Relaxed point defects in Cu2B2O3I2 (C2)

Each is one defect in a periodic cell, named by the atoms that it adds and removes. Nearby atoms may have rearranged, and its site needn't be the most stable one. Unless it was free, the lattice is the bulk crystal's, which may come from another functional.

One Cu vacancy (B16Cu15I16O24), relaxed in r2SCAN:
71
Lattice="7.4864 -8.5834 0.5077 -7.4864 -8.5834 -0.5077 22.1238 0 -9.0563" pbc="T T T"
B 15.876 -9.594 -9.37
O 18.382 -11.198 -9.293
O 19.787 -13.093 -9.207
B 19.629 -11.74 -9.217
B 19.62 -7.449 -9.195
O 19.78 -4.506 -9.189
B 19.625 -3.155 -9.213
O 20.725 -10.936 -9.142
B 20.866 -9.591 -8.978
O 19.765 -8.789 -9.009
B 24.621 -11.741 -8.886
O 23.515 -6.646 -8.91
B 24.622 -3.156 -8.873
O 22.113 -0.465 -8.885
O 25.864 -11.196 -8.769
O 23.514 -10.954 -8.759
B 23.355 -9.603 -8.822
O 22.106 -9.058 -8.79
O 23.517 -2.362 -8.793
O 27.258 -8.784 -8.572
B 28.358 -9.587 -8.532
I 10.192 -9.424 -6.399
I 13.801 -7.286 -6.271
I 13.937 -15.877 -6.114
I 13.977 -11.59 -6.128
I 13.985 -2.997 -6.114
I 17.664 -13.752 -5.905
I 17.729 -5.09 -5.876
I 17.743 -9.5 -5.848
Cu 9.067 -11.572 -5.403
Cu 8.991 -7.296 -5.416
Cu 12.655 -13.716 -5.201
Cu 12.81 -9.426 -5.175
Cu 12.66 -0.874 -5.179
Cu 12.841 -5.156 -5.148
Cu 16.546 -11.61 -4.904
Cu 5.614 -11.582 -4.166
Cu 5.544 -7.296 -4.193
Cu 9.318 -13.702 -3.971
Cu 9.213 -0.885 -4.015
Cu 9.389 -9.44 -3.907
Cu 9.399 -5.149 -3.904
Cu 13.088 -11.588 -3.678
Cu 13.303 -7.297 -3.706
I 4.463 -13.757 -3.208
I 4.466 -5.139 -3.159
I 4.504 -9.448 -3.125
I 8.227 -15.872 -3.046
I 8.209 -11.571 -2.903
I 8.213 -7.294 -2.92
I 8.191 -3.02 -2.911
I 11.962 -9.414 -2.693
O -5.148 -8.795 -0.367
B -4.992 -7.444 -0.354
B -1.239 -13.892 -0.258
O 0.011 -13.346 -0.262
O -3.744 -6.904 -0.282
O -1.396 -6.657 -0.195
B -1.243 -5.307 -0.159
B 1.252 -13.879 -0.084
O 2.351 -13.073 -0.063
O 0.006 -4.759 -0.144
O -1.4 -2.351 -0.101
B 1.246 -5.301 0.007
O 2.348 -4.499 0.026
O 1.398 -15.223 0.07
O 2.33 -8.804 0.134
B 2.488 -7.452 0.149
O 6.089 -6.656 0.145
O 3.739 -6.911 0.154
B 4.985 -7.449 0.267
